Relaxed point defects in TeGe15Ni16 (Pm)

Each is one defect in a periodic cell, named by the atoms that it adds and removes. Nearby atoms may have rearranged, and its site needn't be the most stable one. Unless it was free, the lattice is the bulk crystal's, which may come from another functional.

Ge in place of one Te atom (Ge31Ni32Te), relaxed in r2SCAN:
64
Lattice="5.3173 -6.8864 5.8069 -5.3173 -6.8864 5.8069 -5.3173 -6.8864 -5.8069" pbc="T T T"
Ge -4.305 -9.497 -2.406
Te -4.259 -6.026 -2.402
Ni -8.004 -11.19 -1.818
Ni -2.683 -11.193 -1.782
Ni -2.641 -7.828 -1.747
Ni -2.641 -4.223 -1.747
Ni -5.342 -11.195 -1.117
Ni -5.378 -7.813 -1.077
Ge -6.941 -12.912 -0.551
Ge -1.664 -12.912 -0.501
Ge -6.981 -9.486 -0.5
Ge -1.631 -9.501 -0.468
Ge -1.625 -6.026 -0.482
Ge -1.631 -2.55 -0.468
Ge -3.677 -11.183 0.504
Ge -3.678 -7.753 0.524
Ni -5.288 -12.912 1.115
Ni 0.004 -12.912 1.095
Ni -5.299 -9.467 1.112
Ni 0.046 -9.489 1.125
Ni 0.039 -6.026 1.126
Ni 0.046 -2.562 1.125
Ni -7.872 -12.912 1.671
Ni -2.639 -12.912 1.788
Ni -2.646 -9.444 1.798
Ni -2.631 -6.026 1.783
Ge -1.083 -14.673 2.373
Ge -6.311 -14.645 2.405
Ge -6.311 -11.179 2.405
Ge -1.083 -11.151 2.373
Ge -0.998 -7.748 2.397
Ge -0.998 -4.303 2.397
Ge -4.315 -16.355 3.406
Ge -4.312 -12.912 3.4
Ge -4.315 -9.468 3.406
Ge 1.012 -9.441 3.401
Ge -4.31 -6.026 3.393
Ge 1.016 -6.026 3.406
Ni -2.692 -14.625 4.032
Ni -2.692 -11.199 4.032
Ni -2.687 -7.747 3.989
Ni 2.634 -7.744 4.025
Ni -5.349 -18.086 4.687
Ni -5.341 -14.631 4.693
Ni -5.341 -11.193 4.693
Ni -0.061 -11.124 4.73
Ni -5.349 -7.738 4.687
Ni -0.025 -7.742 4.69
Ge -1.669 -12.912 5.34
Ge -1.664 -9.452 5.307
Ge -3.653 -18.069 6.256
Ge -3.674 -14.635 6.315
Ge -3.674 -11.189 6.315
Ge 1.639 -11.185 6.331
Ge -3.653 -7.755 6.256
Ge 1.64 -7.755 6.311
Ni 0.019 -12.912 6.931
Ni 0.018 -9.47 6.919
Ni -2.629 -16.36 7.592
Ni -2.633 -12.912 7.606
Ni -2.629 -9.464 7.592
Ni 2.672 -9.494 7.605
Ge -1.018 -14.636 8.213
Ge -1.018 -11.188 8.213

One Te vacancy (Ge30Ni32Te), relaxed in r2SCAN:
63
Lattice="5.3173 -6.8864 5.8069 -5.3173 -6.8864 5.8069 -5.3173 -6.8864 -5.8069" pbc="T T T"
Te -4.418 -6.12 -2.465
Ge -4.382 -9.474 -2.439
Ni -7.991 -11.176 -1.813
Ni -2.704 -11.169 -1.785
Ni -2.684 -4.281 -1.759
Ni -2.668 -7.819 -1.75
Ni -5.338 -11.226 -1.109
Ni -5.333 -7.844 -0.998
Ge -6.959 -12.925 -0.537
Ge -1.661 -12.904 -0.478
Ge -6.955 -9.47 -0.53
Ge -1.649 -9.492 -0.464
Ge -1.652 -6.034 -0.472
Ge -1.63 -2.574 -0.443
Ge -3.685 -11.188 0.51
Ge -3.666 -7.741 0.563
Ni 0.073 -12.812 1.018
Ni -5.308 -12.925 1.114
Ni -5.305 -9.482 1.134
Ni 0.045 -9.483 1.123
Ni 0.035 -6.019 1.122
Ni 0.093 -2.614 1.099
Ni -7.904 -12.91 1.703
Ni -2.638 -12.883 1.765
Ni -2.647 -9.45 1.813
Ni -2.624 -6.006 1.808
Ge -1.082 -11.173 2.345
Ge -6.337 -14.646 2.407
Ge -6.329 -11.198 2.413
Ge -0.994 -7.744 2.416
Ge -0.997 -4.258 2.387
Ge -4.282 -16.316 3.383
Ge -4.28 -12.959 3.384
Ge -4.32 -9.489 3.424
Ge 1.024 -9.438 3.404
Ge -4.315 -6.012 3.409
Ge 1.026 -6.031 3.398
Ni -2.657 -14.636 4.026
Ni -2.673 -11.224 4.024
Ni -2.7 -7.749 3.997
Ni 2.644 -7.744 4.029
Ni -5.346 -18.043 4.668
Ni -5.369 -14.635 4.7
Ni -5.347 -11.242 4.67
Ni -0.041 -11.119 4.722
Ni -5.37 -7.742 4.696
Ni 0.012 -7.735 4.718
Ge -1.63 -12.944 5.309
Ge -1.667 -9.453 5.299
Ge -3.633 -18.035 6.245
Ge -3.668 -14.631 6.285
Ge -3.669 -11.206 6.292
Ge 1.641 -11.171 6.334
Ge -3.701 -7.752 6.276
Ge 1.694 -7.75 6.375
Ni 0.019 -12.895 6.949
Ni 0.007 -9.453 6.909
Ni -2.624 -16.346 7.588
Ni -2.628 -12.915 7.591
Ni -2.653 -9.464 7.589
Ni 2.7 -9.491 7.592
Ge -1.013 -14.632 8.217
Ge -1.025 -11.165 8.216
